Relaxed structures: Fm-3m Au(111) on C2/c CaGa4O7(110)

6 cells of Au(111) on 1 of CaGa4O7(110), with [01-1] along [001]; the film is strained by +3.8% and −3.8% in the plane and +0.1% along its normal. The learned potential PET-MAD placed the film on the substrate, for up to three pairs of terminations. DFT then relaxed up to 6 Å on each side of the interface, with the rest of the substrate held and the rest of the film rigid, and the same atoms of each slab alone.

The interface (Au30Ca6Ga24O42), relaxed in r2SCAN+rVV10:
102
Lattice="5.6186 0 0 -1.6825 7.8005 0 0 0 46.08" pbc="T T F"
O 3.263 6.097 6.617
Ga -0.853 5.439 7.23
O 2.579 1.965 7.311
O 0.395 6.653 7.553
Ca 0.824 0.829 7.731
Ga 2.114 6.284 8.043
O -0.76 3.865 8.092
Ga 3.131 3.064 8.541
O 2.031 4.598 8.914
O 3.022 7.569 8.968
Ga 0.437 3.843 9.562
O 0.767 2.062 9.726
O 3.601 2.489 10.244
Ga 4.113 0.732 10.376
O -0.192 4.8 10.946
O 0.786 7.767 10.925
Ga 1.304 1.359 11.33
Ga 0.664 6.132 11.835
O 5.265 0.642 11.851
Ca 3.658 3.85 12.136
O 2.391 5.765 12.327
O 1.89 2.442 12.646
Ga 3.473 7.047 13.107
O -0.418 6.465 13.299
O -0.694 3.424 14.013
Ga 1.034 2.841 14.205
O 2.618 7.447 14.666
O 2.116 4.124 14.985
Ca 0.849 6.039 15.176
O 0.925 1.446 15.461
Ga 3.843 3.757 15.477
Ga 4.893 0.714 15.996
O -0.92 5.11 16.35
O 3.734 2.123 16.402
Ga 2.084 1.384 16.927
O 0.849 7.409 17.078
O 5.341 0.008 17.632
Ga 4.106 6.033 17.783
O 2.455 5.293 18.309
O 1.491 2.307 18.361
Ga 1.296 6.703 18.714
Ga 2.346 3.66 19.234
O -0.354 5.971 19.249
Ca -0.278 1.378 19.535
O 4.074 3.292 19.725
O 1.89 7.77 20.044
Ga -0.463 4.575 20.505
O 1.265 3.993 20.698
O 0.989 0.952 21.411
Ga 2.717 0.369 21.604
O 4.3 4.974 22.065
O 3.798 1.652 22.384
Ca 2.531 3.567 22.574
O 0.969 6.712 22.774
Ga -0.091 1.291 22.868
Ga -0.681 6.038 23.366
O 0.714 2.66 23.753
O 3.782 7.445 23.773
Ga 2.129 6.681 24.236
O 2.563 4.931 24.496
O -0.241 5.361 25.008
Ga 0.142 3.582 25.194
O 1.438 7.707 25.53
O 4.117 2.915 25.839
Ga 2.966 4.357 26.204
Ga 3.945 1.182 26.519
O 1.331 3.51 26.637
Ca -0.302 6.853 26.805
O 0.046 0.878 27.016
O 3.546 5.556 27.41
O 2.675 1.095 27.857
Ga 1.095 2.123 27.868
Au 3.317 5.571 29.61
Au 4.89 3.003 29.809
Au 3.433 0.414 29.933
Au 0.491 5.616 29.904
Au 0.6 0.343 30.042
Au 2.02 3.119 30.021
Au 3.467 4.032 32.199
Au 2.007 6.575 32.182
Au 2.092 1.386 32.315
Au 4.878 1.421 32.292
Au 0.637 4.002 32.342
Au -0.83 6.551 32.292
Au 0.722 2.332 34.614
Au 3.531 2.332 34.614
Au -0.776 4.933 34.614
Au 2.034 4.933 34.614
Au 0.536 7.533 34.614
Au 3.346 7.533 34.614
Au 0.794 0.612 36.984
Au 3.604 0.612 36.984
Au 2.107 3.213 36.984
Au 4.916 3.213 36.984
Au 0.609 5.813 36.984
Au 3.419 5.813 36.984
Au 2.179 1.502 39.414
Au 4.989 1.502 39.414
Au 0.682 4.102 39.414
Au 3.491 4.102 39.414
Au -0.815 6.702 39.414
Au 1.994 6.702 39.414

The strained slab of Fm-3m Au(111) alone (Au30), relaxed in r2SCAN+rVV10:
30
Lattice="5.6186 0 0 -1.6825 7.8005 0 0 0 23.04" pbc="T T F"
Au 0.715 0.443 6.805
Au 3.524 0.443 6.805
Au 2.025 3.044 6.804
Au 4.834 3.044 6.805
Au 0.531 5.643 6.804
Au 3.341 5.644 6.804
Au 2.124 1.383 9.183
Au 4.934 1.382 9.183
Au 0.627 3.982 9.183
Au 3.436 3.983 9.183
Au -0.87 6.583 9.183
Au 1.939 6.583 9.183
Au 0.725 2.313 11.521
Au 3.535 2.313 11.521
Au -0.772 4.913 11.521
Au 2.038 4.913 11.521
Au 0.54 7.513 11.521
Au 3.35 7.513 11.521
Au 0.798 0.593 13.891
Au 3.608 0.593 13.891
Au 2.11 3.193 13.891
Au 4.92 3.193 13.891
Au 0.613 5.793 13.891
Au 3.422 5.793 13.891
Au 2.183 1.482 16.321
Au 4.993 1.482 16.321
Au 0.686 4.083 16.321
Au 3.495 4.083 16.321
Au -0.811 6.683 16.321
Au 1.998 6.683 16.321
